Relaxed crystal structures

LuPt2Cu (Fm-3m), relaxed in PBE:
{"group": "Fm-3m", "cell": {"a": 6.483}, "sites": [["Lu", "4a", 0, 0, 0], ["Cu", "4b", 0.5, 0.5, 0.5], ["Pt", "8c", 0.25, 0.25, 0.25]]}

Ir2CuSn (Fm-3m), relaxed in PBE:
{"group": "Fm-3m", "cell": {"a": 6.252}, "sites": [["Sn", "4a", 0, 0, 0], ["Cu", "4b", 0.5, 0.5, 0.5], ["Ir", "8c", 0.25, 0.25, 0.25]]}

Rh2CuGa (Fm-3m), relaxed in r2SCAN:
{"group": "Fm-3m", "cell": {"a": 5.936}, "sites": [["Ga", "4a", 0, 0, 0], ["Cu", "4b", 0.5, 0.5, 0.5], ["Rh", "8c", 0.25, 0.25, 0.25]]}

MgRh2Cu (Fm-3m), relaxed in PBE:
{"group": "Fm-3m", "cell": {"a": 6.083}, "sites": [["Mg", "4a", 0, 0, 0], ["Cu", "4b", 0.5, 0.5, 0.5], ["Rh", "8c", 0.25, 0.25, 0.25]]}

MgPt2Cu (Fm-3m), relaxed in PBE:
{"group": "Fm-3m", "cell": {"a": 6.175}, "sites": [["Mg", "4a", 0, 0, 0], ["Cu", "4b", 0.5, 0.5, 0.5], ["Pt", "8c", 0.25, 0.25, 0.25]]}

Pt2CuCd (P4/mmm), relaxed in r2SCAN:
{"group": "P4/mmm", "cell": {"a": 3.991, "c": 3.838}, "sites": [["Cd", "1a", 0, 0, 0], ["Cu", "1c", 0.5, 0.5, 0], ["Pt", "2e", 0, 0.5, 0.5]]}

MgPt2Cu (P4/mmm), relaxed in PBE:
{"group": "P4/mmm", "cell": {"a": 3.989, "c": 3.716}, "sites": [["Mg", "1a", 0, 0, 0], ["Cu", "1c", 0.5, 0.5, 0], ["Pt", "2e", 0, 0.5, 0.5]]}

Pt2CuCd (P4/mmm), no spin, relaxed in r2SCAN:
{"group": "P4/mmm", "cell": {"a": 2.898, "c": 7.221}, "sites": [["Cu", "1a", 0, 0, 0], ["Cd", "1b", 0, 0, 0.5], ["Pt", "2h", 0.5, 0.5, 0.224]]}

Rh2CuIn (P4/mmm), no spin, relaxed in r2SCAN:
{"group": "P4/mmm", "cell": {"a": 3.12, "c": 5.99}, "sites": [["Cu", "1a", 0, 0, 0], ["In", "1b", 0, 0, 0.5], ["Rh", "2h", 0.5, 0.5, 0.2296]]}

Pt2CuCd (P4/mmm), relaxed in r2SCAN:
{"group": "P4/mmm", "cell": {"a": 2.898, "c": 7.221}, "sites": [["Cu", "1a", 0, 0, 0], ["Cd", "1b", 0, 0, 0.5], ["Pt", "2h", 0.5, 0.5, 0.224]]}
